Relaxed point defects in HgCd2Se3 (Cc)

Each is one defect in a periodic cell, named by the atoms that it adds and removes. Nearby atoms may have rearranged, and its site needn't be the most stable one. Unless it was free, the lattice is the bulk crystal's, which may come from another functional.

Cu in place of one Hg atom (Cd16CuHg7Se24, charge +1, atomic moments summing to 1.6 μB), relaxed in HSE06:
48
Lattice="6.2462 -6.4851 -7.0659 6.2462 6.4851 -7.0659 8.7305 -6.4851 7.0616" pbc="T T T"
Hg 11.258 -1.058 -10.681
Se 10.011 -3.233 -9.756
Se 13.755 -1.087 -9.723
Se 10.009 1.086 -9.727
Cu 6.258 -5.405 -7.065
Hg 13.729 -5.405 -7.057
Cd 9.937 -3.276 -7.088
Cd 13.729 -1.096 -7.066
Hg 10.007 1.08 -7.035
Se 8.561 -5.406 -6.243
Se 16.255 -5.406 -6.173
Se 12.446 -3.246 -6.195
Se 8.746 -1.092 -6.192
Se 12.534 1.08 -6.153
Se 8.747 3.254 -6.188
Cd 8.71 -5.411 -3.588
Cd 5.023 -3.276 -3.612
Cd 4.985 1.072 -3.556
Cd 16.204 -9.753 -3.48
Hg 12.466 -7.571 -3.527
Cd 16.226 -5.408 -3.519
Cd 12.475 -3.252 -3.541
Hg 8.732 -1.082 -3.521
Cd 12.488 1.071 -3.495
Cd 8.751 3.24 -3.538
Se 11.203 -5.4 -2.674
Se 3.769 -1.111 -2.695
Se 7.493 1.091 -2.661
Se 11.24 -9.742 -2.628
Se 14.978 -7.566 -2.648
Se 7.495 -3.259 -2.65
Se 14.965 -3.258 -2.648
Se 11.252 -1.093 -2.634
Cd 11.305 -9.747 0.025
Cd 14.956 -7.581 0.007
Hg 11.184 -5.408 0
Cd 7.493 -3.227 0.005
Cd 14.966 -3.233 0.006
Cd 11.292 -1.067 0.02
Cd 3.682 -1.048 -0.03
Se 13.873 -9.869 0.769
Se 13.873 -0.941 0.757
Se 9.996 -7.601 0.918
Se 13.722 -5.405 0.857
Se 9.998 -3.212 0.923
Se 6.199 -1.077 0.864
Hg 9.929 -7.525 3.605
Se 8.692 -5.39 4.63

Cu in place of one Hg atom (Cd16CuHg7Se24, atomic moments summing to 0.8 μB), relaxed in HSE06:
48
Lattice="6.2462 -6.4851 -7.0659 6.2462 6.4851 -7.0659 8.7305 -6.4851 7.0616" pbc="T T T"
Hg 11.224 -1.072 -10.699
Se 10.015 -3.249 -9.754
Se 13.739 -1.086 -9.733
Se 10.007 1.075 -9.697
Cu 6.261 -5.401 -7.066
Hg 13.722 -5.416 -7.051
Cd 9.958 -3.278 -7.095
Cd 13.723 -1.091 -7.078
Hg 9.995 1.07 -7.013
Se 8.586 -5.417 -6.337
Se 16.237 -5.417 -6.16
Se 12.453 -3.242 -6.19
Se 8.735 -1.11 -6.186
Se 8.737 3.252 -6.179
Se 12.534 1.072 -6.115
Cd 8.686 -5.427 -3.653
Cd 4.997 -3.287 -3.605
Cd 4.985 1.062 -3.568
Cd 16.224 -9.753 -3.498
Hg 12.469 -7.581 -3.52
Cd 16.231 -5.416 -3.508
Cd 12.479 -3.258 -3.535
Hg 8.729 -1.096 -3.515
Cd 8.748 3.237 -3.527
Cd 12.53 1.063 -3.445
Se 11.176 -5.406 -2.701
Se 7.486 -3.284 -2.661
Se 3.776 -1.117 -2.695
Se 7.485 1.084 -2.659
Se 11.238 -9.755 -2.612
Se 14.981 -7.577 -2.639
Se 14.968 -3.263 -2.644
Se 11.253 -1.098 -2.622
Cd 14.936 -7.631 0.021
Hg 11.193 -5.421 -0.011
Cd 7.487 -3.249 -0.004
Cd 14.948 -3.201 0.015
Cd 3.705 -1.068 -0.041
Cd 11.282 -1.077 0.041
Cd 11.284 -9.752 0.052
Se 13.816 -9.895 0.803
Se 13.731 -5.412 0.843
Se 13.826 -0.927 0.78
Se 9.977 -7.597 0.907
Se 9.985 -3.231 0.908
Se 6.205 -1.101 0.867
Hg 9.945 -7.526 3.592
Se 8.781 -5.387 4.633

Cu in place of one Hg atom (Cd16CuHg7Se24, charge -1), relaxed in HSE06:
48
Lattice="6.2462 -6.4851 -7.0659 6.2462 6.4851 -7.0659 8.7305 -6.4851 7.0616" pbc="T T T"
Hg 11.218 -1.088 -10.736
Cd 14.99 -3.229 -10.601
Se 10.006 -3.246 -9.731
Se 13.737 -1.075 -9.728
Se 10.007 1.079 -9.715
Cu 6.263 -5.387 -7.063
Cd 9.947 -3.309 -7.063
Cd 13.743 -1.081 -7.085
Hg 13.723 -5.405 -7.045
Hg 9.977 1.084 -7.042
Se 8.585 -5.405 -6.266
Se 16.246 -5.408 -6.179
Se 12.462 -3.225 -6.186
Se 8.736 -1.105 -6.196
Se 12.517 1.077 -6.155
Se 8.735 3.269 -6.187
Cd 8.722 -5.418 -3.64
Cd 4.994 -3.263 -3.622
Cd 4.979 1.067 -3.551
Hg 12.471 -7.578 -3.514
Cd 16.233 -5.41 -3.524
Cd 12.49 -3.242 -3.528
Hg 8.725 -1.099 -3.525
Cd 12.561 1.07 -3.491
Se 11.208 -5.394 -2.67
Se 7.485 -3.278 -2.651
Se 3.765 -1.107 -2.675
Se 7.488 1.093 -2.66
Se 11.235 -9.76 -2.633
Se 14.994 -7.575 -2.645
Se 14.983 -3.254 -2.647
Se 11.249 -1.08 -2.641
Cd 11.324 -9.744 0.036
Cd 14.93 -7.64 0.022
Hg 11.203 -5.413 0.017
Cd 7.498 -3.245 -0.003
Cd 14.935 -3.176 0.018
Cd 11.315 -1.069 0.026
Cd 3.692 -1.016 -0.013
Se 13.828 -9.89 0.815
Se 13.833 -0.909 0.776
Se 9.994 -7.606 0.898
Se 13.748 -5.405 0.856
Se 9.998 -3.209 0.903
Se 6.212 -1.097 0.87
Hg 9.92 -7.472 3.593
Cd 9.962 -3.302 3.568
Se 8.735 -5.375 4.612
